Relaxed point defects in Yb2ScTaO6 (R3)

Each is one defect in a periodic cell, named by the atoms that it adds and removes. Nearby atoms may have rearranged, and its site needn't be the most stable one. Unless it was free, the lattice is the bulk crystal's, which may come from another functional.

One Ta vacancy (O48Sc8Ta7Yb16, net moment 5 μB), relaxed in r2SCAN:
79
Lattice="5.4819 9.4949 0 5.4819 -9.4949 0 0 25.3197 -9.999" pbc="T T T"
Yb 5.499 22.158 -9.847
Yb 5.456 18.795 -9.585
Yb 8.433 23.798 -9.587
Yb 2.612 23.875 -9.586
Yb 5.499 28.489 -9.446
O 6.021 14.075 -8.703
O 3.723 16.252 -8.704
O 6.756 17.152 -8.703
O 6.365 20.493 -8.702
O 3.629 22.246 -8.69
O 6.511 23.739 -8.7
O 8.962 18.744 -8.568
O 3.443 18.961 -8.624
O 0.816 20.864 -8.569
O 9.298 21.97 -8.625
O 3.761 25.538 -8.624
O 6.724 26.863 -8.569
Sc 5.5 15.826 -7.766
Sc 8.063 20.52 -7.715
Sc 2.803 20.753 -7.714
Sc 5.635 25.197 -7.716
Ta 5.361 12.683 -7.262
Ta 8.291 17.276 -7.261
Ta 2.849 17.52 -7.261
O 4.64 14.3 -6.413
O 7.254 15.843 -6.414
O 4.608 17.335 -6.412
O 4.401 11.298 -6.308
O 6.999 12.489 -6.296
O 1.862 16.197 -6.298
O 9.971 17.139 -6.308
O 7.639 18.791 -6.297
O 2.129 19.042 -6.307
O 3.982 21.055 -6.084
O 7.211 21.389 -6.085
O 5.31 24.023 -6.085
Yb 8.772 13.82 -5.675
Yb 2.129 13.997 -5.67
Yb 5.6 19.655 -5.665
Yb 5.5 9.497 -5.593
Yb 5.501 15.825 -4.691
Yb 5.471 6.508 -4.46
Yb 2.926 11.016 -4.46
Yb 8.103 10.968 -4.459
O 6.558 8.37 -3.712
O 3.996 9.144 -3.713
O 5.946 10.975 -3.713
O 6.302 1.435 -3.552
O 3.6 3.341 -3.556
O 6.6 4.728 -3.553
O 3.464 6.053 -3.603
O 8.993 6.222 -3.569
O 0.916 8.111 -3.571
O 9.501 9.457 -3.603
O 3.535 12.982 -3.603
O 6.59 14.159 -3.569
Sc 2.754 7.808 -2.759
Sc 8.335 7.965 -2.758
Sc 5.41 12.717 -2.757
Sc 5.5 3.168 -2.7
Ta 5.578 -0.062 -2.295
Ta 2.664 4.714 -2.298
Ta 8.259 4.85 -2.297
Ta 5.5 9.496 -2.347
O 7.332 -0.265 -1.388
O 1.612 3.295 -1.389
O 7.558 6.471 -1.387
O 4.542 8.062 -1.414
O 7.221 9.386 -1.414
O 4.735 11.043 -1.415
O 4.457 -1.292 -1.291
O 5.042 1.574 -1.269
O 7.108 3.571 -1.268
O 4.347 4.358 -1.27
O 9.884 4.492 -1.291
O 2.159 6.301 -1.293
Yb 2.893 1.656 -0.458
Yb 8.112 1.667 -0.458
Yb 5.495 6.179 -0.459
